Relaxed structures from a DFT study of interstitial O next to interstitial O in HfO2 (Pca21)

They can include metastable forms and reference structures, such as a clean host or a free molecule. Learned potentials proposed many of the starting structures, and made any amorphous part.

A periodic cell (Hf48O98, charge +2), relaxed in HSE06:
146
Lattice="-5.245 -10.0681 5.0615 -5.245 5.0341 -10.1229 5.245 -5.0341 -10.1229" pbc="T T T"
Hf -0.168 -1.161 -17.725
O -1.404 -4.836 -16.42
O -1.388 0.2 -16.44
O -0.689 -2.156 -15.904
Hf -2.476 -6.225 -15.151
Hf -2.418 -1.201 -15.191
Hf 0.165 -3.8 -15.132
O -3.872 -5.236 -13.931
O -1.249 -4.805 -13.904
O -3.827 -0.225 -13.893
O -1.227 0.212 -13.91
O -4.539 -7.91 -13.369
O -4.564 -2.875 -13.398
O -1.904 -2.17 -13.402
O -1.923 -7.181 -13.308
O 0.708 -2.825 -13.342
Hf -5.437 -6.237 -12.683
Hf -2.82 -3.839 -12.693
Hf -2.809 -8.894 -12.635
Hf -0.256 -6.057 -12.568
Hf 2.455 -3.778 -12.552
Hf -0.182 -1.143 -12.642
Hf -2.783 1.179 -12.634
O -4.018 -10.27 -11.385
O -1.388 -9.882 -11.402
O -4.023 -5.288 -11.428
O -1.445 -4.821 -11.367
O 3.838 -4.837 -11.358
O -4.051 -0.185 -11.362
O -1.421 0.204 -11.372
O 1.182 -5.172 -11.32
O -3.366 -2.855 -10.968
O -0.709 -7.214 -10.86
O -5.995 -2.225 -10.899
O -0.713 -2.152 -10.881
O -3.325 2.173 -10.85
O -3.329 -7.925 -10.826
O -5.97 -7.217 -10.848
O 1.91 -2.826 -10.799
Hf -5.105 -3.954 -10.268
Hf -2.448 -11.224 -10.109
Hf -5.082 -8.904 -10.122
Hf 0.187 -8.914 -10.138
Hf -2.46 -6.251 -10.125
Hf 2.791 -6.215 -10.108
Hf 0.165 -3.793 -10.077
Hf -2.499 -1.204 -10.126
Hf -5.06 1.174 -10.066
O -3.842 -10.236 -8.857
O -1.213 -9.868 -8.869
O -3.819 -5.13 -8.889
O -1.142 -4.933 -8.881
O -6.423 -4.825 -8.878
O -1.219 0.187 -8.862
O 1.434 -5.222 -8.822
O 4.026 -4.834 -8.845
O -4.548 -2.536 -8.791
O -3.792 -0.125 -8.796
O -6.463 0.192 -8.845
O -1.821 -2.282 -8.489
O -1.924 -12.205 -8.284
O -4.522 -7.856 -8.33
O 0.723 -7.935 -8.332
O -7.142 -7.188 -8.293
O -1.915 -7.193 -8.297
O 3.326 -7.206 -8.296
O 0.723 -2.855 -8.288
O -7.144 -2.158 -8.251
O -4.523 2.178 -8.265
Hf -2.544 -3.986 -7.653
Hf -0.146 -1.113 -7.68
Hf -0.162 -11.232 -7.597
Hf -2.79 -8.891 -7.594
Hf 2.461 -8.907 -7.593
Hf -0.105 -6.275 -7.584
Hf -5.392 -6.195 -7.607
Hf 2.472 -3.865 -7.589
Hf -8.059 -3.839 -7.599
Hf -5.448 -1.105 -7.463
Hf -2.77 1.185 -7.543
O -4.346 -2.9 -7.423
O -6.672 -4.87 -6.362
O 1.228 -10.268 -6.34
O -4.03 -10.23 -6.328
O -1.396 -9.867 -6.342
O 1.28 -5.279 -6.308
O -9.26 -5.208 -6.305
O -3.929 -5.144 -6.305
O -1.302 -4.915 -6.331
O -1.374 0.144 -6.304
O -4.025 -0.191 -6.208
O -2.137 -2.592 -6.025
O -0.744 -2.306 -5.856
O -0.709 -12.232 -5.784
O -3.338 -7.885 -5.78
O 1.923 -7.912 -5.787
O -5.922 -7.153 -5.771
O -0.703 -7.226 -5.772
O -8.577 -2.871 -5.77
O 1.858 -2.866 -5.762
O -5.985 -2.172 -5.658
O -3.305 2.155 -5.72
Hf 0.16 -13.925 -5.052
Hf -2.435 -11.204 -5.065
Hf -5.092 -8.874 -5.069
Hf 0.172 -8.913 -5.077
Hf -7.736 -6.232 -5.051
Hf -5.246 -3.999 -5.107
Hf -2.456 -6.231 -5.044
Hf 0.269 -4.01 -5.005
Hf -2.483 -0.978 -4.828
O -3.712 -2.765 -4.402
O -3.852 -10.257 -3.807
O -1.237 -9.869 -3.807
O -3.908 -5.255 -3.781
O -9.095 -5.23 -3.789
O -6.509 -4.851 -3.798
O -1.225 -4.846 -3.786
O -1.204 0.236 -3.752
O -3.89 -0.13 -3.665
O -1.922 -12.24 -3.265
O -7.159 -7.215 -3.254
O 0.722 -2.872 -3.263
O -4.574 -2.83 -3.253
O -4.556 -7.931 -3.227
O -1.943 -7.196 -3.246
O -1.862 -2.096 -3.081
Hf -2.8 -8.888 -2.53
Hf -5.412 -6.229 -2.517
Hf -0.173 -6.242 -2.495
Hf -2.741 -3.895 -2.525
Hf -0.13 -1.189 -2.464
O -4.045 -10.297 -1.268
O -1.427 -9.916 -1.292
O -4.005 -5.227 -1.275
O -1.406 -4.852 -1.254
O -3.324 -7.918 -0.704
O -5.95 -7.211 -0.711
O -3.33 -2.857 -0.749
O -0.661 -2.151 -0.639
Hf -2.458 -11.264 0.015
Hf -5.057 -8.892 -0.004
Hf -2.435 -6.225 0.026
O -3.833 -10.259 1.268
O -3.836 -5.239 1.252
O -4.536 -7.893 1.807

A periodic cell (Hf48O98), relaxed in HSE06:
146
Lattice="-5.245 -10.0681 5.0615 -5.245 5.0341 -10.1229 5.245 -5.0341 -10.1229" pbc="T T T"
Hf -0.191 -1.161 -17.698
O -1.416 -4.832 -16.437
O -1.431 0.172 -16.433
O -0.724 -2.168 -15.875
Hf -2.462 -6.191 -15.174
Hf 0.17 -3.861 -15.181
Hf -2.501 -1.209 -15.17
O -3.813 -5.05 -13.949
O -1.18 -4.861 -13.905
O -3.793 -0.108 -13.872
O -1.209 0.176 -13.907
O -4.521 -7.849 -13.398
O -1.929 -7.175 -13.352
O 0.683 -2.876 -13.353
O -1.977 -2.182 -13.353
Hf -2.792 -8.885 -12.654
Hf -5.39 -6.185 -12.654
Hf -0.134 -6.239 -12.653
Hf -2.658 -3.919 -12.575
Hf 2.45 -3.87 -12.648
O -4.508 -2.894 -12.577
Hf -0.164 -1.167 -12.646
Hf -2.744 1.209 -12.621
O -4.036 -10.261 -11.393
O -1.401 -9.889 -11.41
O -3.968 -5.269 -11.397
O 1.233 -5.234 -11.382
O -1.334 -4.878 -11.376
O 3.838 -4.841 -11.381
O -1.367 0.206 -11.371
O -3.935 -0.147 -11.31
O -5.954 -7.209 -10.855
O -0.702 -7.231 -10.862
O -3.327 -7.927 -10.842
O 1.927 -2.869 -10.835
O -0.691 -2.17 -10.841
O -3.318 2.201 -10.813
O -3.192 -2.967 -10.607
O -5.838 -2.002 -10.54
Hf -2.454 -11.235 -10.131
Hf -5.093 -8.906 -10.129
Hf 0.183 -8.914 -10.15
Hf -2.453 -6.231 -10.133
Hf 2.797 -6.217 -10.121
Hf 0.195 -3.858 -10.115
Hf -5.042 -3.831 -10.113
Hf -2.419 -1.163 -10.077
Hf -5.056 1.225 -10.058
O -3.846 -10.265 -8.863
O -1.222 -9.879 -8.883
O -3.856 -5.234 -8.877
O 1.424 -5.209 -8.853
O -6.461 -4.827 -8.862
O -1.22 -4.838 -8.888
O 4.031 -4.824 -8.841
O -3.836 -0.181 -8.822
O -6.48 0.221 -8.842
O -1.216 0.193 -8.848
O -4.564 -7.895 -8.354
O 0.716 -7.896 -8.377
O -1.933 -7.194 -8.356
O -1.938 -12.248 -8.324
O -7.159 -7.185 -8.313
O 3.33 -7.2 -8.317
O 0.7 -2.866 -8.297
O -1.912 -2.126 -8.251
O -4.543 2.178 -8.263
O -4.572 -2.889 -8.23
O -7.22 -2.123 -8.225
Hf -0.193 -11.271 -7.626
Hf -2.819 -8.876 -7.624
Hf 2.451 -8.9 -7.619
Hf -5.414 -6.201 -7.607
Hf -0.155 -6.204 -7.642
Hf -8.045 -3.856 -7.586
Hf 2.457 -3.852 -7.569
Hf -2.798 -3.832 -7.648
Hf -5.432 -1.166 -7.591
Hf -0.168 -1.178 -7.575
Hf -2.785 1.176 -7.564
O 1.208 -10.301 -6.374
O -1.444 -9.904 -6.37
O -4.032 -5.185 -6.386
O -1.374 -4.777 -6.391
O -4.027 -10.252 -6.326
O -9.267 -5.213 -6.319
O 1.197 -5.232 -6.302
O -6.644 -4.834 -6.336
O -4.031 -0.194 -6.314
O -1.401 0.19 -6.311
O -0.77 -7.242 -5.977
O 1.89 -7.901 -5.872
O -3.406 -7.84 -5.901
O -0.71 -12.234 -5.787
O -5.955 -7.187 -5.769
O -8.558 -2.869 -5.752
O -3.305 -2.884 -5.764
O 1.918 -2.865 -5.753
O -3.326 2.165 -5.758
O -0.679 -2.152 -5.744
O -5.944 -2.141 -5.744
Hf -2.489 -6.118 -5.26
Hf 0.088 -8.952 -5.232
Hf 0.17 -13.919 -5.061
Hf -5.083 -3.845 -5.082
Hf -2.449 -1.191 -5.053
Hf -2.453 -11.254 -5.047
Hf -5.064 -8.88 -5.049
Hf -7.695 -6.178 -5.048
Hf 0.177 -3.854 -5.038
O -3.842 -5.268 -3.851
O -3.848 -10.274 -3.798
O -1.161 -9.93 -3.826
O -2.176 -7.543 -3.808
O 0.423 -7.508 -3.778
O -9.094 -5.207 -3.787
O -1.245 -4.944 -3.836
O -6.464 -4.826 -3.806
O -3.828 -0.204 -3.787
O -1.23 0.171 -3.775
O -4.536 -2.899 -3.259
O -1.924 -12.234 -3.227
O -7.183 -7.186 -3.232
O 0.688 -2.885 -3.192
O -1.906 -2.204 -3.246
O -4.609 -7.958 -3.14
Hf -2.796 -3.896 -2.563
O -1.884 -7.13 -2.481
Hf -5.422 -6.215 -2.538
Hf -0.166 -1.176 -2.51
Hf -2.854 -8.969 -2.426
Hf -0.092 -6.016 -2.38
O -1.372 -9.867 -1.254
O -3.997 -5.248 -1.295
O -1.346 -4.743 -1.253
O -4.024 -10.286 -1.244
O -3.318 -2.869 -0.756
O -5.937 -7.193 -0.688
O -0.677 -2.127 -0.669
O -3.316 -7.982 -0.545
Hf -2.437 -11.239 0.015
Hf -5.1 -8.901 0.039
Hf -2.438 -6.222 0.021
O -3.856 -5.242 1.238
O -3.849 -10.288 1.28
O -4.585 -7.946 1.868

A periodic cell (Hf48O98, charge -2), relaxed in HSE06:
146
Lattice="-5.245 -10.0681 5.0615 -5.245 5.0341 -10.1229 5.245 -5.0341 -10.1229" pbc="T T T"
Hf -0.178 -1.122 -17.709
O -1.442 -5.007 -16.466
O -1.448 0.119 -16.45
O -0.731 -2.248 -15.929
Hf 0.111 -3.937 -15.186
Hf -2.461 -1.189 -15.174
Hf -2.765 -6.268 -14.983
O -4.411 -7.284 -14.161
O -1.266 -4.847 -13.886
O -3.837 -0.161 -13.932
O -1.223 0.205 -13.938
O -3.848 -4.991 -13.834
O 0.669 -2.893 -13.364
O -4.522 -2.77 -13.359
O -1.907 -2.138 -13.364
O -2.076 -7.121 -13.003
Hf 2.431 -3.857 -12.659
Hf -0.155 -1.156 -12.668
Hf -2.781 1.177 -12.659
Hf -5.361 -6.381 -12.559
Hf -0.2 -6.218 -12.623
Hf -2.751 -3.81 -12.606
Hf -2.858 -8.904 -12.472
O -4.803 -8.333 -12.152
O -1.383 -9.891 -11.369
O 1.218 -5.237 -11.393
O 3.817 -4.867 -11.429
O -1.367 -4.816 -11.354
O -4.017 -0.178 -11.396
O -1.399 0.189 -11.398
O -3.957 -10.471 -11.33
O -3.975 -5.29 -11.344
O -5.938 -2.163 -10.87
O -3.321 -2.861 -10.828
O 1.889 -2.872 -10.834
O -0.711 -2.162 -10.828
O -3.316 2.175 -10.835
O -0.623 -7.148 -10.721
O -5.93 -7.059 -10.517
O -3.11 -8.07 -10.426
Hf -2.461 -11.288 -10.114
Hf -5.038 -8.868 -10.146
Hf 0.186 -8.892 -10.096
Hf -2.418 -6.211 -10.067
Hf 2.797 -6.205 -10.122
Hf -5.067 -3.879 -10.14
Hf 0.172 -3.862 -10.122
Hf -2.438 -1.169 -10.119
Hf -5.06 1.221 -10.15
O -1.215 -9.892 -8.857
O 1.406 -5.228 -8.86
O 4.038 -4.815 -8.904
O -3.832 -0.139 -8.885
O -1.215 0.188 -8.868
O -6.473 0.267 -8.904
O -3.859 -10.296 -8.836
O -3.844 -5.221 -8.83
O -6.448 -4.811 -8.846
O -1.224 -4.831 -8.837
O -7.141 -2.158 -8.465
O -4.491 -2.812 -8.402
O -1.938 -12.26 -8.345
O 0.701 -7.913 -8.27
O 3.322 -7.188 -8.299
O 0.706 -2.877 -8.29
O -1.919 -2.161 -8.288
O -4.534 2.221 -8.328
O -4.588 -7.944 -8.185
O -7.231 -7.154 -8.221
O -1.924 -7.148 -8.18
Hf -5.412 -1.092 -7.752
Hf -0.179 -11.248 -7.606
Hf -2.808 -8.891 -7.618
Hf -5.441 -6.225 -7.578
Hf -0.161 -6.205 -7.578
Hf -2.817 -3.854 -7.572
Hf 2.458 -3.878 -7.592
Hf -7.977 -3.832 -7.649
Hf -0.167 -1.174 -7.597
Hf -2.802 1.19 -7.567
Hf 2.467 -8.9 -7.545
O -4.071 -0.253 -6.355
O -4.016 -10.274 -6.319
O 1.139 -10.256 -6.267
O -1.425 -9.867 -6.334
O -4.017 -5.257 -6.324
O -9.283 -5.228 -6.344
O 1.21 -5.214 -6.324
O -6.687 -4.929 -6.312
O -1.397 -4.819 -6.324
O -5.833 -2.554 -6.334
O -1.413 0.171 -6.35
O -0.836 -12.317 -5.965
O -8.527 -2.845 -6.007
O 1.915 -7.905 -5.775
O 1.947 -2.865 -5.775
O -0.689 -2.154 -5.764
O -3.3 -7.926 -5.74
O -5.945 -7.206 -5.72
O -0.675 -7.16 -5.74
O -3.307 -2.904 -5.693
O -3.323 2.061 -5.728
Hf 0.187 -13.893 -5.155
Hf -2.431 -11.236 -5.071
Hf -5.061 -8.895 -5.063
Hf -2.433 -6.22 -5.076
Hf 0.171 -3.854 -5.062
Hf -2.461 -1.177 -5.064
Hf 0.134 -8.87 -5.005
Hf -7.721 -6.191 -5.038
Hf -5.041 -3.967 -4.96
O -6.114 -2.185 -4.992
O -3.842 -10.286 -3.798
O -1.229 -9.912 -3.808
O -3.823 -5.257 -3.779
O -9.095 -5.094 -3.797
O -6.465 -4.878 -3.763
O -1.225 -4.831 -3.806
O -3.865 -0.225 -3.799
O -1.227 0.189 -3.824
O -1.913 -7.212 -3.26
O -1.891 -12.264 -3.223
O -4.548 -7.922 -3.242
O -7.185 -7.202 -3.215
O 0.687 -2.863 -3.243
O -1.934 -2.159 -3.24
O -4.565 -2.938 -3.097
Hf -2.767 -8.923 -2.552
Hf -5.42 -6.231 -2.513
Hf -0.172 -6.178 -2.534
Hf -2.784 -3.847 -2.508
Hf -0.173 -1.156 -2.548
O -4.023 -10.261 -1.278
O -1.392 -9.885 -1.278
O -4.03 -5.235 -1.255
O -1.394 -4.828 -1.277
O -3.328 -7.899 -0.765
O -5.965 -7.23 -0.74
O -3.285 -2.89 -0.671
O -0.698 -2.15 -0.732
Hf -2.464 -11.228 0.028
Hf -5.068 -8.9 -0.018
Hf -2.464 -6.207 -0.045
O -3.853 -10.241 1.258
O -3.817 -5.214 1.288
O -4.531 -7.877 1.731

A periodic cell (Hf48O98, charge +2), relaxed in DD-r2SCAN (21.2% exact exchange):
146
Lattice="-5.2256 -10.0338 5.043 -5.2256 5.0169 -10.086 5.2256 -5.0169 -10.086" pbc="T T T"
Hf -0.168 -1.159 -17.664
O -1.391 -4.815 -16.365
O -1.378 0.202 -16.386
O -0.68 -2.143 -15.837
Hf -2.469 -6.203 -15.1
Hf 0.161 -3.793 -15.081
Hf -2.411 -1.197 -15.138
O -3.866 -5.226 -13.883
O -1.252 -4.786 -13.857
O -1.231 0.214 -13.864
O -3.822 -0.233 -13.847
O -4.53 -7.894 -13.31
O -4.555 -2.876 -13.338
O 0.698 -2.826 -13.284
O -1.905 -2.158 -13.342
O -1.925 -7.152 -13.249
Hf -2.799 -8.869 -12.592
Hf -5.417 -6.216 -12.64
Hf -2.81 -3.831 -12.648
Hf -0.181 -1.14 -12.599
Hf -2.774 1.171 -12.593
Hf -0.255 -6.04 -12.53
Hf 2.446 -3.771 -12.512
O -1.376 -9.846 -11.366
O -4.002 -5.278 -11.388
O -3.997 -10.244 -11.348
O 1.186 -5.165 -11.285
O -1.432 -4.8 -11.33
O 3.832 -4.817 -11.322
O -4.03 -0.191 -11.324
O -1.409 0.207 -11.336
O -3.348 -2.855 -10.917
O -5.965 -2.212 -10.85
O -3.311 -7.909 -10.776
O -5.942 -7.188 -10.799
O -0.7 -7.186 -10.814
O 1.91 -2.829 -10.752
O -0.704 -2.139 -10.831
O -3.308 2.156 -10.803
Hf -5.086 -3.943 -10.233
Hf -2.441 -11.187 -10.077
Hf -5.064 -8.878 -10.088
Hf 0.185 -8.889 -10.103
Hf -2.452 -6.231 -10.092
Hf 2.78 -6.194 -10.077
Hf -2.489 -1.199 -10.093
Hf 0.164 -3.789 -10.046
Hf -5.044 1.165 -10.034
O -3.814 -5.123 -8.857
O -1.146 -4.915 -8.856
O -6.408 -4.804 -8.85
O -3.836 -10.211 -8.829
O -1.217 -9.832 -8.842
O 1.42 -5.213 -8.796
O 4.003 -4.816 -8.818
O -3.788 -0.137 -8.766
O -6.446 0.192 -8.817
O -1.224 0.189 -8.833
O -4.53 -2.549 -8.744
O -1.824 -2.268 -8.448
O 0.711 -7.92 -8.292
O -4.514 -7.842 -8.29
O -7.123 -7.159 -8.255
O -1.915 -7.166 -8.26
O 3.306 -7.178 -8.258
O -1.923 -12.159 -8.245
O 0.71 -2.857 -8.25
O -7.119 -2.148 -8.211
O -4.515 2.158 -8.225
Hf -0.15 -1.114 -7.654
Hf -0.161 -11.194 -7.573
Hf -2.78 -8.866 -7.571
Hf 2.451 -8.881 -7.568
Hf -0.106 -6.254 -7.562
Hf -5.371 -6.174 -7.582
Hf -2.541 -3.973 -7.627
Hf 2.461 -3.856 -7.566
Hf -8.028 -3.832 -7.576
Hf -2.762 1.175 -7.519
O -4.347 -2.909 -7.371
Hf -5.425 -1.103 -7.44
O -4.009 -10.205 -6.309
O 1.23 -10.241 -6.32
O -1.384 -9.831 -6.324
O 1.279 -5.268 -6.291
O -9.219 -5.197 -6.287
O -3.907 -5.139 -6.284
O -6.643 -4.852 -6.346
O -1.292 -4.897 -6.317
O -1.367 0.142 -6.285
O -4.003 -0.2 -6.191
O -2.133 -2.595 -5.996
O -0.7 -12.185 -5.753
O 1.922 -7.895 -5.755
O -0.741 -2.294 -5.826
O -3.319 -7.871 -5.75
O -0.694 -7.196 -5.741
O -5.894 -7.124 -5.74
O -8.538 -2.871 -5.741
O 1.855 -2.865 -5.735
O -3.287 2.136 -5.69
O -5.957 -2.154 -5.621
Hf -2.429 -11.168 -5.051
Hf 0.169 -8.886 -5.06
Hf -5.075 -8.849 -5.053
Hf -5.225 -3.984 -5.096
Hf 0.159 -13.882 -5.036
Hf -7.708 -6.211 -5.037
Hf -2.448 -6.211 -5.029
Hf 0.264 -4.001 -4.994
Hf -2.476 -0.978 -4.815
O -3.693 -2.765 -4.382
O -3.846 -10.23 -3.798
O -1.241 -9.832 -3.797
O -9.069 -5.22 -3.78
O -3.902 -5.243 -3.773
O -6.491 -4.829 -3.791
O -1.229 -4.826 -3.779
O -3.883 -0.137 -3.659
O -1.208 0.239 -3.742
O -1.924 -12.194 -3.245
O -4.547 -7.913 -3.206
O -7.14 -7.185 -3.233
O -1.944 -7.166 -3.223
O 0.71 -2.871 -3.245
O -4.564 -2.828 -3.236
O -1.863 -2.083 -3.057
Hf -2.791 -8.863 -2.525
Hf -5.393 -6.208 -2.513
Hf -0.173 -6.22 -2.49
Hf -2.732 -3.883 -2.519
Hf -0.128 -1.184 -2.458
O -4.026 -10.271 -1.268
O -1.417 -9.881 -1.293
O -3.983 -5.218 -1.274
O -1.393 -4.83 -1.254
O -3.305 -7.903 -0.692
O -5.923 -7.183 -0.701
O -3.313 -2.858 -0.737
O -0.653 -2.139 -0.627
Hf -2.451 -11.226 0.011
Hf -5.041 -8.866 -0.007
Hf -2.427 -6.205 0.022
O -3.829 -5.23 1.244
O -3.828 -10.232 1.259
O -4.525 -7.876 1.809

A periodic cell (Hf48O98), relaxed in DD-r2SCAN (21.2% exact exchange):
146
Lattice="-5.2256 -10.0338 5.043 -5.2256 5.0169 -10.086 5.2256 -5.0169 -10.086" pbc="T T T"
Hf -0.189 -1.157 -17.637
O -1.403 -4.811 -16.383
O -1.419 0.176 -16.377
O -0.715 -2.155 -15.807
Hf -2.454 -6.17 -15.123
Hf 0.169 -3.852 -15.13
Hf -2.492 -1.203 -15.117
O -3.809 -5.04 -13.899
O -1.185 -4.839 -13.86
O -1.213 0.179 -13.86
O -3.786 -0.115 -13.825
O -4.511 -7.831 -13.34
O -1.93 -7.143 -13.294
O 0.673 -2.875 -13.295
O -1.981 -2.167 -13.29
Hf -2.782 -8.858 -12.612
Hf -5.369 -6.161 -12.612
Hf -0.134 -6.217 -12.611
Hf 2.44 -3.86 -12.606
Hf -0.164 -1.163 -12.603
Hf -2.733 1.201 -12.579
Hf -2.652 -3.908 -12.532
O -4.507 -2.901 -12.514
O -4.014 -10.232 -11.355
O -1.388 -9.851 -11.373
O -3.947 -5.258 -11.358
O 1.234 -5.222 -11.345
O -1.324 -4.856 -11.34
O 3.83 -4.82 -11.343
O -3.913 -0.154 -11.275
O -1.355 0.21 -11.333
O -3.308 -7.909 -10.792
O -5.926 -7.178 -10.807
O -0.694 -7.199 -10.812
O 1.925 -2.867 -10.788
O -0.682 -2.156 -10.791
O -3.299 2.184 -10.764
O -3.174 -2.965 -10.557
O -5.808 -1.986 -10.485
Hf -2.446 -11.196 -10.097
Hf -5.075 -8.878 -10.095
Hf 0.181 -8.886 -10.116
Hf -2.445 -6.209 -10.099
Hf 2.786 -6.195 -10.087
Hf -5.027 -3.819 -10.08
Hf 0.193 -3.848 -10.081
Hf -2.41 -1.159 -10.042
Hf -5.039 1.218 -10.025
O -1.226 -9.84 -8.854
O -1.223 -4.816 -8.859
O -3.84 -10.237 -8.835
O -3.85 -5.222 -8.85
O 1.412 -5.196 -8.825
O -6.445 -4.805 -8.833
O 4.008 -4.803 -8.813
O -3.829 -0.185 -8.795
O -6.465 0.226 -8.816
O -1.217 0.198 -8.819
O -1.939 -12.199 -8.285
O -4.554 -7.876 -8.314
O 0.706 -7.878 -8.337
O -7.139 -7.154 -8.273
O -1.933 -7.162 -8.315
O 3.311 -7.169 -8.277
O 0.692 -2.863 -8.259
O -4.562 -2.889 -8.189
O -7.201 -2.108 -8.184
O -1.912 -2.111 -8.209
O -4.533 2.162 -8.223
Hf -0.192 -11.232 -7.602
Hf -2.808 -8.85 -7.6
Hf 2.441 -8.872 -7.594
Hf -5.393 -6.177 -7.582
Hf -0.155 -6.182 -7.617
Hf -8.015 -3.845 -7.563
Hf -2.787 -3.821 -7.625
Hf -5.412 -1.161 -7.57
Hf 2.448 -3.841 -7.545
Hf -0.166 -1.172 -7.549
Hf -2.773 1.169 -7.54
O 1.21 -10.272 -6.354
O -1.434 -9.868 -6.351
O -4.012 -5.172 -6.368
O -1.362 -4.756 -6.371
O -4.006 -10.224 -6.307
O -9.226 -5.202 -6.301
O 1.199 -5.22 -6.283
O -6.614 -4.813 -6.318
O -4.009 -0.201 -6.297
O -1.389 0.195 -6.292
O -3.386 -7.822 -5.871
O -0.761 -7.212 -5.946
O -0.701 -12.185 -5.755
O 1.888 -7.882 -5.84
O -5.926 -7.155 -5.737
O -8.521 -2.868 -5.721
O -3.287 -2.883 -5.734
O 1.917 -2.864 -5.723
O -5.916 -2.127 -5.714
O -0.67 -2.138 -5.714
O -3.307 2.148 -5.728
Hf 0.089 -8.924 -5.215
Hf -2.477 -6.098 -5.244
Hf -5.065 -3.835 -5.068
Hf 0.168 -13.875 -5.046
Hf -2.446 -11.215 -5.033
Hf -5.044 -8.851 -5.032
Hf -7.668 -6.156 -5.034
Hf 0.175 -3.844 -5.022
Hf -2.441 -1.186 -5.039
O -3.839 -10.242 -3.788
O -1.168 -9.886 -3.811
O -2.172 -7.505 -3.784
O 0.412 -7.495 -3.753
O -3.835 -5.257 -3.84
O -9.069 -5.197 -3.777
O -1.244 -4.927 -3.824
O -6.448 -4.804 -3.796
O -3.822 -0.21 -3.778
O -1.233 0.174 -3.766
O -1.923 -12.184 -3.205
O -7.161 -7.155 -3.211
O -4.527 -2.898 -3.237
O 0.679 -2.885 -3.17
O -1.905 -2.191 -3.226
O -4.594 -7.939 -3.117
Hf -2.785 -3.886 -2.556
O -1.887 -7.092 -2.454
Hf -5.4 -6.192 -2.533
Hf -0.166 -1.172 -2.504
Hf -2.836 -8.942 -2.421
Hf -0.089 -5.997 -2.373
O -1.359 -9.829 -1.251
O -3.976 -5.236 -1.293
O -1.333 -4.72 -1.253
O -4.001 -10.258 -1.245
O -5.907 -7.161 -0.675
O -3.3 -2.867 -0.743
O -0.669 -2.112 -0.656
O -3.294 -7.967 -0.528
Hf -2.429 -11.201 0.012
Hf -5.081 -8.874 0.036
Hf -2.432 -6.2 0.016
O -3.85 -5.232 1.23
O -3.843 -10.26 1.272
O -4.577 -7.929 1.872
